Relaxed crystal structures

Mg2Sn (Fm-3m), relaxed in PBE:
{"group": "Fm-3m", "cell": {"a": 6.816}, "sites": [["Mg", "8c", 0.25, 0.25, 0.25], ["Sn", "4a", 0, 0, 0]]}

Mg2Pt2Sn (P-3m1), relaxed in PBE:
{"group": "P-3m1", "cell": {"a": 4.511, "c": 5.578}, "sites": [["Sn", "1a", 0, 0, 0], ["Mg", "2d", "1/3", "2/3", 0.6444], ["Pt", "2d", "1/3", "2/3", 0.1599]]}

Mg2Pt2Sn (P3m1), relaxed in PBE:
{"group": "P3m1", "cell": {"a": 4.506, "c": 5.484}, "sites": [["Mg", "1a", 0, 0, 0], ["Sn", "1b", "1/3", "2/3", 0.6422], ["Mg", "1c", "2/3", "1/3", 0.334], ["Pt", "1b", "1/3", "2/3", 0.1534], ["Pt", "1c", "2/3", "1/3", 0.8306]]}

ScMg5Pt6Sn3 (P31m), relaxed in PBE:
{"group": "P31m", "cell": {"a": 7.831, "c": 5.506}, "sites": [["Sc", "1a", 0, 0, 0], ["Mg", "2b", "1/3", "2/3", 0.0137], ["Sn", "3c", 0.331, 0, 0.6531], ["Mg", "3c", 0.6669, 0, 0.3497], ["Pt", "3c", 0.3345, 0, 0.1657], ["Pt", "3c", 0.6657, 0, 0.8458]]}

YMg3Pt3Sn2 (Amm2), relaxed in PBE:
{"group": "Amm2", "cell": {"a": 3.932, "b": 12.824, "c": 7.313}, "sites": [["Y", "2b", 0.5, 0, 0.59], ["Mg", "4e", 0.5, 0.3068, 0.7074], ["Mg", "2a", 0, 0, 0.2506], ["Sn", "4d", 0, 0.1359, 0.8718], ["Pt", "4d", 0, 0.3332, 0.9997], ["Pt", "2b", 0.5, 0, -0.0002]]}

YMg5Pt6Sn3 (P31m), relaxed in PBE:
{"group": "P31m", "cell": {"a": 7.943, "c": 5.508}, "sites": [["Y", "1a", 0, 0, 0], ["Mg", "2b", "1/3", "2/3", 0.0028], ["Sn", "3c", 0.3291, 0, 0.646], ["Mg", "3c", 0.663, 0, 0.3427], ["Pt", "3c", 0.3435, 0, 0.1611], ["Pt", "3c", 0.6577, 0, 0.8347]]}

YMgPt2Sn (P3m1), relaxed in PBE:
{"group": "P3m1", "cell": {"a": 4.763, "c": 5.519}, "sites": [["Y", "1a", 0, 0, 0], ["Sn", "1b", "1/3", "2/3", 0.6587], ["Mg", "1c", "2/3", "1/3", 0.3568], ["Pt", "1b", "1/3", "2/3", 0.1799], ["Pt", "1c", "2/3", "1/3", 0.8445]]}

ScMg5Pt6Sn3 (P3m1), relaxed in PBE:
{"group": "P3m1", "cell": {"a": 4.528, "c": 16.503}, "sites": [["Mg", "1a", 0, 0, 0], ["Pt", "1b", "1/3", "2/3", 0.0612], ["Sc", "1c", "2/3", "1/3", 0.1124], ["Pt", "1a", 0, 0, 0.1702], ["Mg", "1b", "1/3", "2/3", 0.232], ["Pt", "1c", "2/3", "1/3", 0.2806], ["Sn", "1a", 0, 0, 0.3428], ["Mg", "1c", "2/3", "1/3", 0.447], ["Pt", "1a", 0, 0, 0.5052], ["Mg", "1b", "1/3", "2/3", 0.557], ["Pt", "1c", "2/3", "1/3", 0.6137], ["Sn", "1a", 0, 0, 0.6731], ["Mg", "1c", "2/3", "1/3", 0.7818], ["Pt", "1a", 0, 0, 0.838], ["Sn", "1b", "1/3", "2/3", 0.8944]]}

SrMg3Pt3Sn2 (Cmcm), relaxed in PBE:
{"group": "Cmcm", "cell": {"a": 4.251, "b": 14.033, "c": 13.827}, "sites": [["Sr", "4c", 0, 0.8455, 0.25], ["Pt", "4c", 0, 0.1181, 0.25], ["Pt", "8f", 0, 0.3882, 0.4509], ["Mg", "4a", 0, 0, 0], ["Sn", "8f", 0, 0.5599, 0.3577], ["Mg", "8f", 0, 0.2026, 0.4363]]}

Y2Mg5Pt5Sn3 (P3m1), relaxed in PBE:
{"group": "P3m1", "cell": {"a": 4.591, "c": 17.871}, "sites": [["Pt", "1a", 0, 0, 0], ["Sn", "1b", "1/3", "2/3", 0.0297], ["Y", "1c", "2/3", "1/3", 0.126], ["Pt", "1b", "1/3", "2/3", 0.1988], ["Sn", "1a", 0, 0, 0.2358], ["Y", "1c", "2/3", "1/3", 0.3324], ["Pt", "1a", 0, 0, 0.3997], ["Sn", "1b", "1/3", "2/3", 0.4468], ["Mg", "1a", 0, 0, 0.5503], ["Pt", "1b", "1/3", "2/3", 0.5978], ["Mg", "1c", "2/3", "1/3", 0.644], ["Mg", "1b", "1/3", "2/3", 0.7494], ["Pt", "1c", "2/3", "1/3", 0.7937], ["Mg", "1a", 0, 0, 0.8452], ["Mg", "1c", "2/3", "1/3", 0.9403]]}

Sc2Mg5Pt5Sn3 (C2), relaxed in PBE:
{"group": "C2", "cell": {"a": 14.244, "b": 6.367, "c": 10.079, "beta": 134.85}, "sites": [["Mg", "2a", 0, 0, 0], ["Sn", "2a", 0, 0.5099, 0], ["Sc", "4c", 0.9002, 0.5016, 0.6044], ["Sn", "4c", 0.9045, 0.0018, 0.602], ["Mg", "4c", 0.7989, 0.0024, 0.2], ["Mg", "4c", 0.7973, 0.4997, 0.1951], ["Pt", "4c", 0.0975, 0.2553, 0.8972], ["Pt", "2b", 0, 0.7416, 0.5], ["Pt", "4c", 0.7975, 0.7539, 0.6932]]}

LuMg3Pt3Sn2 (Amm2), relaxed in PBE:
{"group": "Amm2", "cell": {"a": 7.713, "b": 12.759, "c": 7.343}, "sites": [["Lu", "4d", 0, 0.2013, 0], ["Mg", "2a", 0, 0, 0.3798], ["Mg", "2b", 0.5, 0, 0.3866], ["Mg", "4c", 0.2592, 0, 0.0553], ["Mg", "4e", 0.5, 0.1942, 0.9968], ["Pt", "2a", 0, 0, 0.7969], ["Pt", "2b", 0.5, 0, 0.7834], ["Pt", "8f", 0.2606, 0.1652, 0.2926], ["Sn", "8f", 0.2552, 0.1332, 0.6608]]}

ScMg5Pt6Sn3 (P3m1), relaxed in PBE:
{"group": "P3m1", "cell": {"a": 4.51, "c": 16.676}, "sites": [["Mg", "1a", 0, 0, 0], ["Pt", "1b", "1/3", "2/3", 0.0571], ["Mg", "1c", "2/3", "1/3", 0.1065], ["Pt", "1a", 0, 0, 0.1678], ["Sc", "1b", "1/3", "2/3", 0.2228], ["Pt", "1c", "2/3", "1/3", 0.2788], ["Mg", "1a", 0, 0, 0.3394], ["Pt", "1b", "1/3", "2/3", 0.3885], ["Mg", "1c", "2/3", "1/3", 0.4461], ["Sn", "1b", "1/3", "2/3", 0.5521], ["Pt", "1c", "2/3", "1/3", 0.6128], ["Sn", "1a", 0, 0, 0.6729], ["Mg", "1c", "2/3", "1/3", 0.7827], ["Pt", "1a", 0, 0, 0.8368], ["Sn", "1b", "1/3", "2/3", 0.8923]]}
